Relaxed point defects in NaCuHfSe3 (Pnma)

Each is one defect in a periodic cell, named by the atoms that it adds and removes. Nearby atoms may have rearranged, and its site needn't be the most stable one. Unless it was free, the lattice is the bulk crystal's, which may come from another functional.

One Se vacancy (Cu12Hf12Na12Se35, charge +2), relaxed in r2SCAN:
71
Lattice="0 0 -10.2714 0 -11.4845 0 -13.5839 0 0" pbc="T T T"
Na -3.851 -10.529 -9.838
Na -3.819 -6.696 -9.81
Na -3.82 -2.881 -9.811
Se -1.412 -8.686 -9.597
Se -1.439 -4.786 -9.598
Se -1.417 -0.885 -9.595
Cu -6.684 -8.615 -9.353
Cu -6.685 -4.788 -9.355
Cu -6.686 -0.962 -9.354
Se -8.209 -10.529 -9.045
Se -8.207 -6.697 -9.035
Se -8.209 -2.878 -9.033
Hf -13.222 -10.532 -8.944
Hf -13.49 -6.695 -8.462
Hf -13.486 -2.878 -8.472
Se -11.77 -0.925 -7.761
Se -11.787 -8.66 -7.739
Se -4.929 -8.62 -7.671
Se -11.807 -4.788 -7.715
Se -4.933 -4.788 -7.671
Se -4.93 -0.956 -7.673
Hf -6.652 -10.534 -6.97
Hf -6.643 -6.71 -6.97
Hf -6.644 -2.875 -6.968
Se -1.487 -6.775 -6.362
Se -1.488 -2.8 -6.373
Cu -13.57 -4.784 -6.051
Cu -13.248 -8.205 -5.959
Cu -13.239 -1.375 -5.985
Se -8.171 -8.619 -5.808
Se -8.156 -4.792 -5.804
Se -8.173 -0.962 -5.808
Na -10.42 -10.529 -5.584
Na -10.367 -6.661 -5.58
Na -10.365 -2.918 -5.573
Na -3.212 -4.785 -4.796
Na -3.23 -1.02 -4.557
Se -5.418 -10.528 -4.49
Na -3.23 -8.552 -4.55
Se -5.436 -6.694 -4.48
Se -5.436 -2.878 -4.48
Cu -0.196 -2.962 -4.151
Cu -0.19 -6.601 -4.143
Cu -13.367 -10.518 -3.92
Se -12.124 -8.534 -3.885
Se -12.194 -4.779 -3.885
Se -12.137 -1.024 -3.904
Hf -6.95 -8.612 -3.323
Hf -6.953 -4.785 -3.308
Hf -6.951 -0.957 -3.324
Se -1.797 -10.524 -2.672
Se -8.654 -10.531 -2.62
Se -8.662 -6.703 -2.608
Se -8.663 -2.873 -2.609
Se -1.908 -6.669 -2.481
Se -1.908 -2.893 -2.48
Hf -0.205 -8.525 -1.844
Hf -0.13 -4.786 -1.779
Hf -0.204 -1.043 -1.847
Se -5.382 -8.616 -1.256
Se -5.382 -0.963 -1.255
Se -5.385 -4.79 -1.249
Se -12.048 -10.53 -0.866
Cu -6.903 -10.532 -0.937
Cu -6.903 -6.702 -0.932
Cu -6.905 -2.876 -0.93
Se -12.211 -2.86 -0.657
Se -12.212 -6.713 -0.644
Na -9.728 -8.572 -0.463
Na -9.813 -4.788 -0.46
Na -9.726 -1.002 -0.462

One Se vacancy (Cu12Hf12Na12Se35, charge +1, atomic moments summing to 0.6 μB), relaxed in r2SCAN:
71
Lattice="0 0 -10.2714 0 -11.4845 0 -13.5839 0 0" pbc="T T T"
Na -3.809 -10.529 -9.873
Na -3.765 -6.698 -9.827
Na -3.767 -2.879 -9.825
Se -1.418 -8.685 -9.598
Se -1.444 -4.786 -9.598
Se -1.421 -0.884 -9.598
Cu -6.687 -8.616 -9.359
Cu -6.683 -4.788 -9.358
Cu -6.689 -0.962 -9.359
Se -8.213 -10.528 -9.051
Se -8.207 -6.697 -9.04
Se -8.21 -2.879 -9.039
Hf -13.222 -10.532 -8.945
Hf -13.485 -6.698 -8.477
Hf -13.48 -2.87 -8.485
Se -11.755 -0.921 -7.757
Se -11.779 -8.664 -7.728
Se -4.936 -8.621 -7.679
Se -11.804 -4.79 -7.711
Se -4.937 -4.787 -7.674
Se -4.937 -0.954 -7.679
Hf -6.657 -10.533 -6.975
Hf -6.645 -6.709 -6.974
Hf -6.646 -2.874 -6.973
Se -1.49 -6.775 -6.366
Se -1.491 -2.795 -6.378
Cu -13.248 -8.199 -5.957
Cu -13.568 -4.782 -6.047
Cu -13.236 -1.379 -5.99
Se -8.178 -8.618 -5.812
Se -8.161 -4.791 -5.805
Se -8.178 -0.962 -5.812
Na -10.472 -10.529 -5.601
Na -10.418 -6.65 -5.611
Na -10.417 -2.924 -5.616
Na -3.152 -4.785 -4.728
Se -5.413 -10.529 -4.499
Na -3.187 -8.546 -4.495
Se -5.432 -6.693 -4.49
Se -5.432 -2.878 -4.49
Na -3.185 -1.025 -4.5
Cu -0.192 -2.963 -4.152
Cu -0.19 -6.599 -4.142
Cu -13.377 -10.519 -3.891
Se -12.127 -8.536 -3.879
Se -12.193 -4.779 -3.883
Se -12.139 -1.022 -3.904
Hf -6.949 -8.613 -3.33
Hf -6.949 -4.785 -3.312
Hf -6.95 -0.958 -3.329
Se -1.814 -10.526 -2.669
Se -8.651 -10.531 -2.622
Se -8.656 -6.704 -2.611
Se -8.657 -2.875 -2.61
Se -1.918 -6.668 -2.491
Se -1.915 -2.897 -2.49
Hf -0.205 -8.511 -1.822
Hf -0.134 -4.786 -1.758
Hf -0.2 -1.055 -1.828
Se -5.382 -8.616 -1.26
Se -5.382 -4.789 -1.25
Se -5.383 -0.965 -1.259
Se -12.046 -10.533 -0.859
Cu -6.903 -10.532 -0.941
Cu -6.901 -6.701 -0.935
Cu -6.903 -2.877 -0.933
Se -12.192 -6.712 -0.635
Se -12.192 -2.865 -0.644
Na -9.778 -8.566 -0.453
Na -9.861 -4.792 -0.455
Na -9.776 -1.01 -0.447

One Hf vacancy (Cu12Hf11Na12Se36, charge -4), loosely relaxed in r2SCAN:
71
Lattice="0 0 -10.2714 0 -11.4845 0 -13.5839 0 0" pbc="T T T"
Na -10.165 -8.642 -10.267
Na -10.167 -0.932 -10.269
Na -3.545 -6.675 -9.939
Na -3.544 -2.899 -9.938
Se -1.413 -8.489 -9.808
Se -1.327 -4.786 -9.762
Se -1.413 -1.083 -9.811
Cu -6.684 -8.612 -9.279
Cu -6.685 -4.788 -9.284
Cu -6.683 -0.964 -9.277
Se -8.201 -10.529 -8.956
Se -8.206 -6.694 -8.964
Se -8.206 -2.878 -8.964
Na -2.919 -10.529 -8.702
Hf -13.409 -6.837 -8.581
Hf -13.412 -2.735 -8.58
Se -11.757 -4.788 -7.896
Se -11.685 -8.517 -7.777
Se -11.683 -1.06 -7.775
Se -4.966 -8.607 -7.584
Se -4.955 -4.786 -7.602
Se -4.966 -0.964 -7.582
Hf -6.678 -10.533 -6.854
Hf -6.663 -6.708 -6.873
Hf -6.664 -2.873 -6.872
Se -1.443 -6.688 -6.524
Se -1.443 -2.89 -6.522
Se -1.477 -10.529 -6.329
Cu -13.527 -8.617 -6.176
Cu -13.495 -4.789 -6.217
Cu -13.531 -0.953 -6.182
Na -10.826 -10.53 -5.888
Na -10.676 -6.7 -5.815
Na -10.672 -2.874 -5.813
Se -8.195 -8.614 -5.717
Se -8.199 -4.79 -5.727
Se -8.194 -0.964 -5.716
Na -2.922 -8.656 -4.754
Na -2.955 -4.787 -4.795
Na -2.921 -0.917 -4.751
Se -5.408 -10.527 -4.398
Se -5.403 -6.699 -4.41
Cu -0.091 -6.67 -4.382
Se -5.402 -2.872 -4.409
Cu -0.09 -2.899 -4.385
Cu -0.161 -10.527 -4.279
Se -12.185 -8.598 -4.013
Se -12.142 -4.784 -4.026
Se -12.187 -0.97 -4.014
Hf -6.937 -8.623 -3.214
Hf -6.94 -4.784 -3.246
Hf -6.937 -0.946 -3.213
Se -1.829 -6.692 -2.701
Se -1.827 -2.879 -2.7
Se -8.633 -10.531 -2.511
Se -1.853 -10.528 -2.541
Se -8.631 -6.696 -2.523
Se -8.632 -2.882 -2.522
Hf -0.17 -4.787 -1.952
Hf -0.101 -8.685 -1.848
Hf -0.098 -0.888 -1.847
Se -5.372 -8.623 -1.152
Se -5.372 -4.789 -1.168
Se -5.372 -0.956 -1.152
Cu -6.886 -6.714 -0.861
Cu -6.886 -2.864 -0.86
Se -12.166 -10.531 -0.83
Cu -6.886 -10.531 -0.849
Se -12.168 -6.69 -0.804
Se -12.169 -2.887 -0.804
Na -10.017 -4.788 -0.273

One Hf vacancy (Cu12Hf11Na12Se36, charge -2), loosely relaxed in r2SCAN:
71
Lattice="0 0 -10.2714 0 -11.4845 0 -13.5839 0 0" pbc="T T T"
Na -3.591 -6.69 -9.906
Na -3.59 -2.906 -9.921
Na -3.499 -10.534 -9.715
Se -1.417 -8.54 -9.685
Se -1.344 -4.795 -9.685
Se -1.436 -1.045 -9.663
Cu -6.667 -8.611 -9.299
Cu -6.664 -4.787 -9.303
Cu -6.666 -0.961 -9.298
Se -8.186 -10.528 -8.976
Se -8.187 -6.694 -8.983
Se -8.188 -2.874 -8.984
Hf -13.358 -6.842 -8.597
Hf -13.363 -2.734 -8.578
Se -11.656 -8.505 -7.758
Se -11.762 -4.794 -7.835
Se -11.683 -1.069 -7.713
Se -4.93 -8.618 -7.615
Se -4.926 -4.788 -7.622
Se -4.928 -0.958 -7.615
Hf -6.643 -10.535 -6.889
Hf -6.636 -6.713 -6.903
Hf -6.635 -2.868 -6.9
Se -1.4 -6.718 -6.479
Se -1.389 -10.505 -6.37
Se -1.408 -2.887 -6.449
Cu -13.484 -8.602 -6.168
Cu -13.506 -4.804 -6.142
Cu -13.545 -0.936 -6.106
Na -10.676 -10.533 -5.869
Na -10.563 -6.705 -5.77
Na -10.549 -2.889 -5.782
Se -8.162 -8.62 -5.724
Se -8.164 -4.792 -5.73
Se -8.167 -0.961 -5.72
Na -3.026 -8.664 -4.725
Na -3.059 -4.781 -4.718
Na -3.01 -0.882 -4.74
Se -5.408 -10.525 -4.417
Se -5.402 -6.7 -4.431
Se -5.4 -2.871 -4.426
Cu -0.175 -10.597 -4.309
Cu -0.078 -6.683 -4.329
Cu -0.102 -2.905 -4.334
Se -12.257 -8.637 -3.993
Se -12.182 -4.771 -3.974
Se -12.246 -0.971 -3.935
Hf -6.929 -4.785 -3.26
Hf -6.934 -8.621 -3.242
Hf -6.935 -0.949 -3.24
Se -1.842 -6.688 -2.643
Se -1.85 -2.859 -2.632
Se -8.625 -10.529 -2.537
Se -1.88 -10.523 -2.52
Se -8.622 -6.699 -2.545
Se -8.623 -2.881 -2.543
Hf -0.231 -4.76 -1.86
Hf -0.174 -8.662 -1.709
Hf -0.166 -0.857 -1.684
Se -5.356 -8.627 -1.183
Se -5.358 -4.792 -1.195
Se -5.356 -0.953 -1.181
Cu -6.882 -10.531 -0.869
Cu -6.874 -6.711 -0.876
Cu -6.873 -2.869 -0.876
Se -12.174 -10.513 -0.786
Se -12.174 -6.692 -0.784
Se -12.177 -2.877 -0.757
Na -9.928 -4.783 -0.314
Na -10.05 -8.632 -0.108
Na -10.094 -0.925 -0.046

One Hf vacancy (Cu12Hf11Na12Se36, charge -3, atomic moments summing to 0.8 μB), relaxed in r2SCAN:
71
Lattice="0 0 -10.2714 0 -11.4845 0 -13.5839 0 0" pbc="T T T"
Na -3.588 -6.681 -9.914
Na -3.585 -2.899 -9.935
Se -1.421 -8.494 -9.79
Se -1.424 -1.083 -9.783
Se -1.329 -4.786 -9.747
Cu -6.686 -8.612 -9.28
Cu -6.688 -4.786 -9.286
Cu -6.686 -0.962 -9.28
Se -8.204 -10.528 -8.956
Se -8.208 -6.694 -8.964
Se -8.209 -2.876 -8.964
Na -2.996 -10.528 -8.752
Hf -13.378 -6.832 -8.616
Hf -13.379 -2.743 -8.606
Se -11.752 -4.789 -7.883
Se -11.672 -8.514 -7.786
Se -11.678 -1.065 -7.776
Se -4.968 -8.608 -7.582
Se -4.955 -4.787 -7.604
Se -4.969 -0.967 -7.582
Hf -6.682 -10.534 -6.855
Hf -6.666 -6.707 -6.871
Hf -6.667 -2.875 -6.871
Se -1.417 -6.705 -6.519
Se -1.415 -2.878 -6.509
Se -1.427 -10.522 -6.354
Cu -13.509 -8.605 -6.186
Cu -13.496 -4.794 -6.199
Cu -13.524 -0.953 -6.168
Na -10.751 -10.533 -5.901
Na -10.62 -6.702 -5.815
Na -10.617 -2.879 -5.822
Se -8.196 -8.617 -5.711
Se -8.2 -4.79 -5.723
Se -8.196 -0.963 -5.711
Na -3.012 -4.785 -4.783
Na -2.979 -8.659 -4.727
Na -2.976 -0.908 -4.729
Se -5.414 -10.528 -4.395
Se -5.41 -6.7 -4.405
Cu -0.077 -6.669 -4.377
Se -5.41 -2.871 -4.405
Cu -0.079 -2.912 -4.381
Cu -0.145 -10.555 -4.302
Se -12.211 -8.614 -4.022
Se -12.147 -4.784 -4.02
Se -12.205 -0.97 -4.007
Hf -6.945 -8.62 -3.21
Hf -6.946 -4.784 -3.244
Hf -6.945 -0.949 -3.21
Se -1.826 -6.691 -2.698
Se -1.824 -2.872 -2.695
Se -1.853 -10.526 -2.551
Se -8.639 -10.531 -2.515
Se -8.64 -6.696 -2.525
Se -8.639 -2.881 -2.525
Hf -0.193 -4.778 -1.931
Hf -0.125 -8.676 -1.808
Hf -0.121 -0.878 -1.795
Se -5.378 -8.623 -1.154
Se -5.38 -4.79 -1.169
Se -5.379 -0.954 -1.154
Cu -6.892 -10.53 -0.852
Cu -6.893 -6.714 -0.862
Cu -6.892 -2.864 -0.862
Se -12.173 -10.523 -0.827
Se -12.157 -6.689 -0.82
Se -12.161 -2.882 -0.809
Na -9.968 -4.782 -0.289
Na -10.109 -8.641 -0.058
Na -10.121 -0.925 -0.052

One Hf vacancy (Cu12Hf11Na12Se36, charge -1, atomic moments summing to 0.8 μB), loosely relaxed in r2SCAN:
71
Lattice="0 0 -10.2714 0 -11.4845 0 -13.5839 0 0" pbc="T T T"
Na -3.626 -6.687 -9.862
Na -3.624 -2.898 -9.865
Na -3.571 -10.537 -9.733
Se -1.439 -8.564 -9.668
Se -1.348 -4.791 -9.672
Se -1.444 -1.024 -9.671
Cu -6.667 -8.612 -9.292
Cu -6.664 -4.79 -9.296
Cu -6.668 -0.965 -9.291
Se -8.18 -10.526 -8.961
Se -8.184 -6.696 -8.969
Se -8.183 -2.878 -8.969
Hf -13.358 -6.843 -8.594
Hf -13.358 -2.749 -8.603
Se -11.763 -4.799 -7.849
Se -11.67 -8.512 -7.739
Se -11.677 -1.084 -7.733
Se -4.93 -8.615 -7.602
Se -4.927 -4.787 -7.606
Se -4.929 -0.957 -7.602
Hf -6.632 -10.531 -6.881
Hf -6.628 -6.708 -6.893
Hf -6.627 -2.867 -6.892
Se -1.395 -6.721 -6.467
Se -1.394 -2.868 -6.46
Se -1.393 -10.524 -6.351
Cu -13.505 -4.797 -6.157
Cu -13.492 -8.641 -6.145
Cu -13.514 -0.917 -6.147
Na -10.593 -10.54 -5.905
Na -10.508 -6.696 -5.783
Na -10.506 -2.893 -5.796
Se -8.153 -8.622 -5.729
Se -8.153 -4.791 -5.734
Se -8.155 -0.961 -5.726
Na -3.086 -8.64 -4.73
Na -3.099 -4.78 -4.735
Na -3.075 -0.917 -4.736
Se -5.411 -10.527 -4.411
Se -5.41 -6.7 -4.423
Se -5.409 -2.871 -4.421
Cu -0.145 -10.541 -4.325
Cu -0.083 -6.677 -4.333
Cu -0.094 -2.898 -4.341
Se -12.248 -8.627 -3.99
Se -12.188 -4.773 -3.987
Se -12.253 -0.946 -3.984
Hf -6.938 -4.787 -3.25
Hf -6.945 -8.622 -3.235
Hf -6.945 -0.954 -3.233
Se -1.869 -10.516 -2.562
Se -1.842 -6.69 -2.642
Se -1.846 -2.86 -2.644
Se -8.629 -10.532 -2.525
Se -8.629 -6.7 -2.528
Se -8.629 -2.882 -2.529
Hf -0.236 -4.767 -1.857
Hf -0.183 -8.65 -1.682
Hf -0.182 -0.884 -1.684
Se -5.362 -8.624 -1.174
Se -5.363 -4.79 -1.184
Se -5.363 -0.957 -1.172
Cu -6.883 -10.531 -0.856
Cu -6.874 -6.707 -0.862
Cu -6.876 -2.871 -0.861
Se -12.17 -10.521 -0.827
Se -12.173 -6.687 -0.78
Se -12.173 -2.877 -0.777
Na -9.889 -4.783 -0.333
Na -10.017 -8.635 -0.14
Na -10.047 -0.924 -0.069

One interstitial Se atom (Cu12Hf12Na12Se37, charge -2), relaxed in r2SCAN:
73
Lattice="0 0 -10.2714 0 -11.4845 0 -13.5839 0 0" pbc="T T T"
Na -3.652 -6.751 -9.852
Na -3.642 -2.799 -9.873
Na -3.638 -10.531 -9.826
Se -1.582 -4.753 -9.655
Se -1.35 -8.69 -9.571
Se -1.341 -0.839 -9.582
Cu -6.393 -8.506 -9.391
Cu -6.654 -4.827 -9.39
Cu -6.361 -1.144 -9.389
Se -7.612 -10.584 -9.241
Se -8.132 -6.77 -9.093
Se -8.12 -2.865 -9.092
Hf -13.002 -10.465 -8.421
Se -10.391 -10.373 -8.428
Hf -0.09 -6.65 -8.422
Hf -0.082 -2.883 -8.42
Se -4.915 -4.805 -7.711
Se -11.928 -4.748 -7.719
Se -4.775 -8.56 -7.613
Se -4.764 -1.055 -7.598
Se -11.918 -1.295 -7.498
Se -11.952 -8.143 -7.392
Hf -6.466 -10.555 -7.013
Hf -6.597 -6.728 -6.991
Hf -6.591 -2.896 -6.988
Se -1.339 -10.518 -6.438
Se -1.676 -6.62 -6.319
Se -1.65 -2.907 -6.325
Cu -0.071 -4.771 -6.024
Se -8.092 -8.668 -5.872
Cu -0.164 -8.491 -5.902
Cu -0.108 -1.051 -5.938
Se -8.097 -0.949 -5.874
Se -8.166 -4.804 -5.848
Na -10.508 -10.551 -5.549
Na -10.537 -2.929 -5.538
Na -10.467 -6.677 -5.395
Na -3.05 -8.642 -4.706
Na -3.038 -0.918 -4.707
Na -3.109 -4.779 -4.567
Se -5.309 -10.548 -4.491
Se -5.383 -6.679 -4.514
Se -5.39 -2.917 -4.51
Cu -0.201 -10.531 -4.222
Cu -0.248 -6.66 -4.161
Cu -0.227 -2.882 -4.173
Se -12.26 -8.579 -3.855
Se -12.278 -4.779 -3.893
Se -12.245 -0.975 -3.863
Hf -6.867 -8.626 -3.393
Hf -6.887 -0.978 -3.384
Hf -6.933 -4.797 -3.345
Se -8.553 -10.542 -2.614
Se -8.618 -6.742 -2.625
Se -8.618 -2.871 -2.622
Se -1.95 -10.516 -2.541
Se -1.958 -6.679 -2.467
Se -1.949 -2.872 -2.489
Hf -0.236 -8.607 -1.8
Hf -0.211 -4.78 -1.776
Hf -0.235 -0.949 -1.803
Se -5.223 -8.567 -1.363
Se -5.228 -1.037 -1.369
Se -5.344 -4.805 -1.292
Cu -6.608 -10.541 -1.163
Cu -6.838 -6.727 -0.98
Cu -6.836 -2.889 -0.984
Se -12.273 -10.525 -0.799
Se -12.29 -6.677 -0.609
Se -12.289 -2.885 -0.624
Na -9.93 -8.643 -0.398
Na -9.963 -4.797 -0.382
Na -10.023 -0.949 -0.097

One interstitial Na atom (Cu12Hf12Na13Se36, charge +1), loosely relaxed in r2SCAN:
73
Lattice="0 0 -10.2714 0 -11.4845 0 -13.5839 0 0" pbc="T T T"
Na -3.672 -10.547 -9.954
Na -3.668 -6.695 -9.954
Na -3.658 -2.882 -9.983
Cu -6.598 -8.606 -9.555
Cu -6.513 -4.704 -9.561
Cu -6.508 -1.038 -9.566
Se -1.426 -8.629 -9.379
Se -1.388 -4.779 -9.406
Se -1.389 -0.999 -9.398
Se -8.035 -10.608 -9.32
Se -8.038 -6.606 -9.316
Se -8.118 -2.866 -9.261
Na -9.627 -8.61 -8.488
Hf -13.536 -10.583 -8.204
Hf -13.534 -6.678 -8.202
Hf -13.432 -2.893 -8.199
Se -4.89 -8.612 -7.847
Se -4.86 -4.771 -7.822
Se -4.86 -0.965 -7.823
Se -11.755 -4.833 -7.508
Se -11.76 -0.952 -7.514
Se -11.962 -8.637 -7.328
Hf -6.56 -10.55 -7.158
Hf -6.556 -6.67 -7.158
Hf -6.601 -2.87 -7.163
Se -1.509 -10.601 -6.125
Se -1.508 -6.669 -6.124
Se -1.412 -2.895 -6.134
Se -8.133 -8.614 -6.01
Se -8.113 -4.793 -5.982
Se -8.114 -0.96 -5.992
Cu -13.49 -4.814 -5.827
Cu -13.49 -0.975 -5.827
Cu -0.143 -8.636 -5.726
Na -10.439 -2.885 -5.422
Na -10.474 -10.589 -5.31
Na -10.464 -6.669 -5.309
Se -5.348 -10.53 -4.678
Se -5.352 -6.7 -4.675
Se -5.347 -2.871 -4.686
Na -3.07 -8.627 -4.396
Na -3.059 -4.779 -4.41
Na -3.06 -0.99 -4.403
Cu -0.132 -10.59 -3.98
Cu -0.134 -6.675 -3.981
Cu -0.069 -2.895 -3.997
Se -12.238 -8.63 -3.675
Se -12.141 -4.809 -3.672
Se -12.142 -0.969 -3.669
Hf -6.837 -8.615 -3.521
Hf -6.851 -4.766 -3.525
Hf -6.853 -0.977 -3.53
Se -8.549 -10.551 -2.807
Se -8.548 -6.686 -2.806
Se -8.571 -2.875 -2.787
Se -1.852 -10.565 -2.285
Se -1.852 -6.698 -2.284
Se -1.81 -2.889 -2.314
Hf -0.188 -8.634 -1.56
Hf -0.1 -4.801 -1.58
Hf -0.105 -0.983 -1.579
Na -10.228 -8.627 -1.539
Se -5.269 -8.62 -1.465
Se -5.267 -4.786 -1.47
Se -5.261 -0.971 -1.476
Cu -6.753 -10.539 -1.176
Cu -6.757 -6.71 -1.169
Cu -6.79 -2.875 -1.14
Na -9.844 -4.787 -0.655
Na -9.848 -0.969 -0.659
Se -12.182 -10.529 -0.395
Se -12.181 -6.744 -0.393
Se -12.155 -2.889 -0.421

One interstitial Cu atom (Cu13Hf12Na12Se36, charge +1), loosely relaxed in r2SCAN:
73
Lattice="0 0 -10.2714 0 -11.4845 0 -13.5839 0 0" pbc="T T T"
Na -3.768 -10.597 -9.936
Na -3.768 -6.661 -9.938
Na -3.736 -2.884 -9.853
Se -1.446 -8.61 -9.676
Se -1.425 -4.784 -9.625
Se -1.421 -0.963 -9.622
Cu -6.58 -8.635 -9.376
Cu -6.675 -4.802 -9.37
Cu -6.676 -0.986 -9.369
Se -8.146 -10.52 -9.058
Se -8.145 -6.748 -9.057
Se -8.21 -2.893 -9.059
Hf -13.521 -10.543 -8.45
Hf -13.513 -6.684 -8.449
Hf -13.482 -2.875 -8.449
Se -11.775 -4.803 -7.753
Se -11.775 -0.946 -7.76
Se -11.85 -8.619 -7.716
Se -4.918 -4.796 -7.696
Se -4.919 -0.985 -7.695
Se -4.857 -8.633 -7.643
Cu -2.368 -8.641 -7.477
Hf -6.623 -10.584 -6.964
Hf -6.621 -6.692 -6.964
Hf -6.636 -2.895 -6.993
Se -1.445 -2.883 -6.358
Se -1.511 -10.62 -6.323
Se -1.522 -6.629 -6.329
Cu -0.023 -8.615 -6.052
Cu -13.452 -4.72 -6.039
Cu -13.44 -1.06 -6.041
Se -8.138 -8.637 -5.821
Se -8.162 -4.81 -5.816
Se -8.165 -0.975 -5.814
Na -10.463 -10.543 -5.639
Na -10.46 -6.709 -5.637
Na -10.473 -2.885 -5.59
Na -3.149 -4.758 -4.582
Na -3.148 -1.011 -4.588
Se -5.418 -10.56 -4.481
Se -5.418 -6.704 -4.48
Se -5.44 -2.888 -4.494
Na -3.172 -8.622 -4.397
Cu -0.11 -10.524 -4.225
Cu -0.117 -6.698 -4.231
Cu -0.092 -2.875 -4.184
Se -12.173 -8.609 -3.953
Se -12.162 -4.806 -3.909
Se -12.159 -0.939 -3.91
Hf -6.941 -8.629 -3.338
Hf -6.953 -4.798 -3.328
Hf -6.954 -0.979 -3.328
Se -8.645 -10.541 -2.621
Se -8.645 -6.729 -2.62
Se -8.66 -2.892 -2.633
Se -1.825 -10.53 -2.516
Se -1.82 -6.701 -2.514
Se -1.833 -2.873 -2.515
Hf -0.083 -8.622 -1.883
Hf -0.126 -4.787 -1.819
Hf -0.125 -0.964 -1.819
Se -5.348 -8.635 -1.287
Se -5.382 -4.787 -1.274
Se -5.381 -0.998 -1.274
Cu -6.875 -10.552 -0.961
Cu -6.874 -6.72 -0.961
Cu -6.918 -2.892 -0.947
Se -12.198 -2.877 -0.652
Se -12.205 -10.525 -0.639
Se -12.211 -6.719 -0.643
Na -9.852 -8.629 -0.46
Na -9.856 -4.811 -0.467
Na -9.855 -0.967 -0.457

One interstitial Hf atom (Cu12Hf13Na12Se36, charge +4), relaxed in r2SCAN:
73
Lattice="0 0 -10.2714 0 -11.4845 0 -13.5839 0 0" pbc="T T T"
Na -3.608 -2.871 -10.057
Na -3.574 -10.528 -9.941
Na -3.573 -6.699 -9.943
Cu -6.689 -8.624 -9.504
Se -1.355 -8.613 -9.483
Se -1.408 -4.746 -9.514
Cu -6.577 -4.643 -9.49
Cu -6.582 -1.097 -9.491
Se -1.409 -0.997 -9.514
Se -8.187 -10.598 -9.171
Se -8.176 -6.628 -9.17
Se -8.209 -2.871 -9.157
Hf -13.509 -10.658 -8.426
Hf -13.509 -6.569 -8.42
Hf -13.389 -2.872 -8.321
Hf -9.267 -8.609 -8.105
Se -4.962 -8.612 -7.778
Se -4.892 -4.75 -7.787
Se -4.895 -0.987 -7.791
Se -11.704 -4.801 -7.653
Se -11.705 -0.947 -7.655
Se -11.751 -8.617 -7.613
Hf -6.46 -10.632 -6.95
Hf -6.684 -2.871 -7.042
Hf -6.459 -6.591 -6.947
Se -1.382 -10.527 -6.295
Se -1.382 -6.707 -6.293
Se -1.409 -2.875 -6.296
Cu -13.46 -4.783 -5.98
Cu -13.46 -0.968 -5.982
Cu -13.52 -8.618 -5.89
Se -8.217 -8.612 -5.865
Se -8.154 -4.811 -5.913
Se -8.154 -0.934 -5.913
Na -10.551 -2.871 -5.511
Na -10.631 -10.655 -5.295
Na -10.626 -6.572 -5.288
Se -5.358 -10.487 -4.557
Na -2.958 -8.619 -4.619
Se -5.356 -6.74 -4.554
Na -2.971 -4.781 -4.592
Se -5.352 -2.87 -4.601
Na -2.968 -0.965 -4.595
Cu -0.12 -10.574 -4.103
Cu -0.118 -6.655 -4.101
Cu -0.145 -2.872 -4.136
Se -12.208 -8.613 -3.796
Se -12.188 -4.749 -3.782
Se -12.189 -0.99 -3.783
Hf -6.881 -4.734 -3.44
Hf -6.884 -1.006 -3.442
Hf -6.858 -8.615 -3.3
Se -8.568 -10.55 -2.722
Se -8.565 -6.681 -2.723
Se -8.621 -2.876 -2.746
Se -1.888 -10.534 -2.446
Se -1.888 -6.695 -2.445
Se -1.881 -2.872 -2.444
Hf -0.225 -8.617 -1.704
Hf -0.165 -4.781 -1.73
Hf -0.165 -0.969 -1.73
Na -10.313 -8.616 -1.584
Se -5.336 -8.617 -1.275
Se -5.334 -4.794 -1.344
Se -5.337 -0.954 -1.346
Cu -6.821 -10.559 -1.054
Cu -6.817 -6.676 -1.058
Cu -6.881 -2.873 -1.078
Na -10.002 -4.734 -0.691
Na -10.003 -1.02 -0.696
Se -12.211 -10.53 -0.562
Se -12.211 -6.707 -0.561
Se -12.235 -2.876 -0.559

Se in place of one Na atom (Cu12Hf12Na11Se37, charge +1), relaxed in r2SCAN:
72
Lattice="0 0 -10.2714 0 -11.4845 0 -13.5839 0 0" pbc="T T T"
Se -1.423 -4.78 -9.885
Se -1.428 -8.643 -9.817
Se -1.437 -0.913 -9.809
Na -3.816 -10.527 -9.562
Na -3.782 -6.684 -9.58
Na -3.785 -2.895 -9.579
Cu -6.672 -8.615 -9.148
Cu -6.699 -4.792 -9.145
Cu -6.674 -0.97 -9.147
Se -8.185 -10.533 -8.832
Se -8.205 -6.708 -8.812
Se -8.206 -2.873 -8.813
Hf -13.467 -6.688 -8.721
Hf -13.466 -2.872 -8.723
Hf -13.376 -10.523 -8.642
Se -11.757 -8.574 -7.977
Se -11.762 -4.784 -7.999
Se -11.758 -0.991 -7.974
Se -4.93 -8.624 -7.463
Se -4.94 -4.791 -7.476
Se -4.93 -0.957 -7.463
Hf -6.686 -10.538 -6.727
Hf -6.642 -6.727 -6.725
Se -1.501 -6.696 -6.668
Hf -6.643 -2.863 -6.725
Se -1.503 -2.869 -6.67
Se -1.327 -10.524 -6.558
Cu -13.547 -4.782 -6.393
Cu -13.5 -8.504 -6.282
Cu -13.506 -1.057 -6.285
Na -10.353 -6.732 -6.044
Na -10.356 -2.847 -6.049
Se -8.156 -8.635 -5.558
Se -8.163 -4.795 -5.585
Se -8.16 -0.951 -5.559
Na -3.173 -8.619 -4.895
Na -3.209 -4.788 -4.886
Na -3.171 -0.944 -4.898
Se -10.973 -10.535 -4.659
Cu -13.448 -10.518 -4.464
Cu -0.256 -6.524 -4.543
Cu -0.269 -3.054 -4.549
Se -5.372 -10.53 -4.272
Se -5.384 -6.692 -4.274
Se -5.379 -2.889 -4.269
Se -12.185 -8.407 -4.158
Se -12.186 -4.779 -4.189
Se -12.194 -1.153 -4.16
Hf -6.878 -8.62 -3.091
Hf -6.919 -4.789 -3.098
Hf -6.878 -0.958 -3.092
Se -1.699 -10.512 -2.849
Se -1.832 -6.715 -2.752
Se -1.833 -2.828 -2.757
Se -8.609 -6.718 -2.408
Se -8.609 -2.867 -2.406
Se -8.52 -10.535 -2.322
Hf -0.15 -4.765 -2.054
Hf -0.17 -8.58 -1.88
Hf -0.17 -0.952 -1.868
Se -5.309 -8.591 -1.02
Se -5.365 -4.794 -1.022
Se -5.31 -0.996 -1.018
Se -12.147 -10.516 -0.902
Se -12.176 -6.676 -0.902
Se -12.171 -2.879 -0.904
Cu -6.777 -10.535 -0.685
Cu -6.879 -6.712 -0.72
Cu -6.878 -2.876 -0.719
Na -9.773 -8.616 -0.273
Na -9.771 -4.787 -0.314
Na -9.778 -0.958 -0.271
